Relaxed structures from a DFT study of these cases:
- Ga in place of one Si atom in the top plane of the Si-terminated PtSi(011) surface; axes b < a < c
- Ga in place of one Si atom 1.9 Å below the Si-terminated PtSi(011) surface; axes b < a < c
- Ga in place of one Si atom 3.1 Å below the Si-terminated PtSi(011) surface; axes b < a < c
- Ga in place of one Si atom 5.1 Å below the Si-terminated PtSi(011) surface; axes b < a < c

They can include metastable forms, forms that only their symmetry keeps from distorting, and reference structures, such as a clean host or a free molecule. Many lattices were held, and may come from another functional. Learned potentials proposed many of the starting structures, and made any amorphous part.

A slab (1 Ga, 32 Pt and 31 Si atoms), relaxed in rev-vdW-DF2 with the first 20 atoms held:
64
Lattice="8.9815 0 0 -1.863 8.7861 0 0 0 24.9" pbc="T T F"
Si 0.197 2.176 5.5
Si 5.962 3.749 5.5
Si 3.756 6.569 5.5
Si 0.54 8.143 5.5
Pt 2.426 1.629 6.359
Pt 6.959 1.682 6.359
Pt 5.985 6.022 6.359
Pt 1.537 6.075 6.359
Pt -0.69 4.241 6.709
Pt 3.758 4.189 6.709
Pt -1.664 8.582 6.709
Pt 2.869 8.634 6.709
Si 4.755 2.121 7.567
Si 1.539 3.695 7.567
Si -0.667 6.514 7.567
Si 5.098 8.088 7.567
Si 1.659 0.991 8.597
Si 7.425 2.565 8.597
Si 5.218 5.384 8.597
Si 2.002 6.958 8.597
Pt 3.859 0.465 9.517
Pt 8.394 0.516 9.513
Pt 2.973 4.907 9.508
Pt 7.42 4.861 9.514
Pt 5.191 3.044 9.797
Pt 0.725 3.073 9.798
Pt -0.234 7.437 9.797
Pt 4.283 7.467 9.797
Si 6.167 0.956 10.632
Si 2.97 2.555 10.635
Si 0.744 5.349 10.624
Si 6.528 6.952 10.643
Si -0.143 1.419 11.739
Si 6.625 4.239 11.735
Si 3.424 5.82 11.729
Si 1.198 8.629 11.737
Pt -0.138 3.701 12.616
Pt 4.4 3.762 12.615
Pt 3.42 8.093 12.614
Pt -1.021 8.154 12.646
Pt 2.159 1.915 12.822
Pt 6.624 1.879 12.821
Pt 1.203 6.273 12.805
Pt 5.729 6.31 12.839
Si 4.404 1.449 13.726
Si 2.12 4.173 13.725
Si -1.004 5.849 13.744
Si 5.682 8.567 13.746
Si 7.97 3.142 14.903
Si 4.769 4.741 14.906
Si 2.546 7.537 14.91
Si 1.191 0.326 14.961
Pt 5.679 2.606 15.606
Pt 1.268 2.673 15.621
Pt 0.308 6.981 15.606
Pt 4.798 7.081 15.593
Pt 3.454 0.849 15.819
Pt 7.919 0.873 15.812
Pt 2.526 5.213 15.817
Pt 7.031 5.204 15.811
Si 5.701 0.329 16.762
Si 3.502 3.142 16.77
Si 0.282 4.726 16.763
Ga 7.029 7.517 16.917

A slab (1 Ga, 32 Pt and 31 Si atoms), relaxed in rev-vdW-DF2 with the first 20 atoms held:
64
Lattice="8.9815 0 0 -1.863 8.7861 0 0 0 24.9" pbc="T T F"
Si 0.197 2.176 5.5
Si 5.962 3.749 5.5
Si 3.756 6.569 5.5
Si 0.54 8.143 5.5
Pt 2.426 1.629 6.359
Pt 6.959 1.682 6.359
Pt 5.985 6.022 6.359
Pt 1.537 6.075 6.359
Pt -0.69 4.241 6.709
Pt 3.758 4.189 6.709
Pt -1.664 8.582 6.709
Pt 2.869 8.634 6.709
Si 4.755 2.121 7.567
Si 1.539 3.695 7.567
Si -0.667 6.514 7.567
Si 5.098 8.088 7.567
Si 1.659 0.991 8.597
Si 7.425 2.565 8.597
Si 5.218 5.384 8.597
Si 2.002 6.958 8.597
Pt 3.864 0.469 9.528
Pt 8.39 0.519 9.51
Pt 2.971 4.91 9.51
Pt 7.42 4.857 9.531
Pt 5.191 3.047 9.794
Pt 0.724 3.073 9.804
Pt -0.226 7.437 9.762
Pt 4.284 7.469 9.807
Si 6.163 0.957 10.638
Si 2.973 2.562 10.631
Si 0.742 5.352 10.626
Si 6.527 6.942 10.637
Si -0.146 1.439 11.738
Si 3.412 5.83 11.736
Si 1.193 8.64 11.749
Si 6.623 4.237 11.751
Pt -1.059 8.114 12.499
Pt -0.145 3.707 12.647
Pt 4.393 3.77 12.624
Pt 3.41 8.1 12.648
Pt 2.159 1.938 12.815
Pt 6.614 1.882 12.82
Pt 1.193 6.278 12.809
Pt 5.704 6.301 12.843
Si 4.394 1.464 13.745
Si -1.008 5.878 13.745
Si 5.699 8.574 13.733
Si 2.112 4.185 13.753
Ga 1.228 0.359 14.857
Si 7.985 3.141 14.943
Si 4.773 4.749 14.912
Si 2.535 7.558 14.947
Pt 5.702 2.64 15.628
Pt 4.824 7.076 15.629
Pt 1.278 2.743 15.664
Pt 0.298 6.946 15.663
Pt 7.884 0.849 15.839
Pt 2.556 5.248 15.837
Pt 7.017 5.248 15.825
Pt 3.508 0.875 15.859
Si 7.063 7.564 16.715
Si 5.702 0.334 16.802
Si 3.514 3.164 16.789
Si 0.29 4.726 16.79

A slab (1 Ga, 32 Pt and 31 Si atoms), relaxed in rev-vdW-DF2 with the first 20 atoms held:
64
Lattice="8.9815 0 0 -1.863 8.7861 0 0 0 24.9" pbc="T T F"
Si 0.197 2.176 5.5
Si 5.962 3.749 5.5
Si 3.756 6.569 5.5
Si 0.54 8.143 5.5
Pt 2.426 1.629 6.359
Pt 6.959 1.682 6.359
Pt 5.985 6.022 6.359
Pt 1.537 6.075 6.359
Pt -0.69 4.241 6.709
Pt 3.758 4.189 6.709
Pt -1.664 8.582 6.709
Pt 2.869 8.634 6.709
Si 4.755 2.121 7.567
Si 1.539 3.695 7.567
Si -0.667 6.514 7.567
Si 5.098 8.088 7.567
Si 1.659 0.991 8.597
Si 7.425 2.565 8.597
Si 5.218 5.384 8.597
Si 2.002 6.958 8.597
Pt 3.863 0.468 9.512
Pt 8.392 0.516 9.509
Pt 2.97 4.909 9.506
Pt 7.423 4.861 9.51
Pt 5.195 3.042 9.8
Pt 0.727 3.074 9.799
Pt -0.226 7.439 9.801
Pt 4.287 7.466 9.792
Si 2.978 2.557 10.639
Si 0.745 5.351 10.635
Si 6.532 6.949 10.634
Si 6.154 0.948 10.656
Si -0.148 1.427 11.724
Si 6.619 4.239 11.73
Si 3.412 5.823 11.721
Si 1.205 8.644 11.751
Pt -0.148 3.736 12.616
Pt 4.391 3.792 12.596
Pt -1.025 8.143 12.622
Pt 3.431 8.066 12.598
Pt 2.082 1.924 12.777
Pt 6.677 1.894 12.816
Pt 1.205 6.27 12.826
Pt 5.732 6.311 12.825
Si 2.133 4.159 13.714
Si -1.014 5.846 13.733
Si 5.663 8.567 13.721
Ga 4.39 1.47 13.76
Si 1.223 0.338 14.917
Si 7.963 3.127 14.92
Si 4.777 4.697 14.911
Si 2.546 7.55 14.919
Pt 1.273 2.663 15.61
Pt 0.279 6.982 15.625
Pt 4.823 7.047 15.62
Pt 5.717 2.601 15.73
Pt 7.934 0.819 15.813
Pt 2.52 5.22 15.803
Pt 7.021 5.234 15.82
Pt 3.438 0.821 15.94
Si 5.704 0.296 16.777
Si 3.486 3.141 16.777
Si 0.284 4.704 16.765
Si 7.054 7.531 16.767

A slab (1 Ga, 32 Pt and 31 Si atoms), relaxed in rev-vdW-DF2 with the first 20 atoms held:
64
Lattice="8.9815 0 0 -1.863 8.7861 0 0 0 24.9" pbc="T T F"
Si 0.197 2.176 5.5
Si 5.962 3.749 5.5
Si 3.756 6.569 5.5
Si 0.54 8.143 5.5
Pt 2.426 1.629 6.359
Pt 6.959 1.682 6.359
Pt 5.985 6.022 6.359
Pt 1.537 6.075 6.359
Pt -0.69 4.241 6.709
Pt 3.758 4.189 6.709
Pt -1.664 8.582 6.709
Pt 2.869 8.634 6.709
Si 4.755 2.121 7.567
Si 1.539 3.695 7.567
Si -0.667 6.514 7.567
Si 5.098 8.088 7.567
Si 1.659 0.991 8.597
Si 7.425 2.565 8.597
Si 5.218 5.384 8.597
Si 2.002 6.958 8.597
Pt 3.889 0.499 9.418
Pt 8.393 0.521 9.52
Pt 2.969 4.912 9.52
Pt 7.418 4.854 9.515
Pt 0.732 3.08 9.801
Pt 5.193 3.053 9.811
Pt -0.244 7.429 9.775
Pt 4.288 7.469 9.801
Si 6.154 0.95 10.641
Si 2.971 2.529 10.646
Si 0.742 5.36 10.642
Si 6.53 6.947 10.647
Si -0.131 1.421 11.742
Si 6.615 4.224 11.731
Si 3.408 5.828 11.742
Ga 1.212 8.598 11.704
Pt -0.157 3.695 12.623
Pt 4.386 3.758 12.622
Pt -1.083 8.142 12.656
Pt 3.491 8.074 12.669
Pt 6.622 1.884 12.828
Pt 1.205 6.24 12.847
Pt 5.725 6.266 12.836
Pt 2.137 1.94 12.855
Si 4.396 1.428 13.708
Si 2.117 4.166 13.744
Si -1.014 5.832 13.736
Si 5.689 8.56 13.742
Si 1.21 0.342 14.917
Si 7.969 3.141 14.925
Si 4.762 4.726 14.92
Si 2.541 7.53 14.913
Pt 5.694 2.594 15.617
Pt 1.262 2.672 15.647
Pt 0.272 6.989 15.62
Pt 4.825 7.065 15.626
Pt 3.459 0.849 15.817
Pt 7.935 0.833 15.828
Pt 2.511 5.224 15.827
Pt 7.014 5.241 15.826
Si 5.695 0.318 16.777
Si 3.498 3.141 16.782
Si 0.269 4.718 16.792
Si 7.054 7.538 16.788
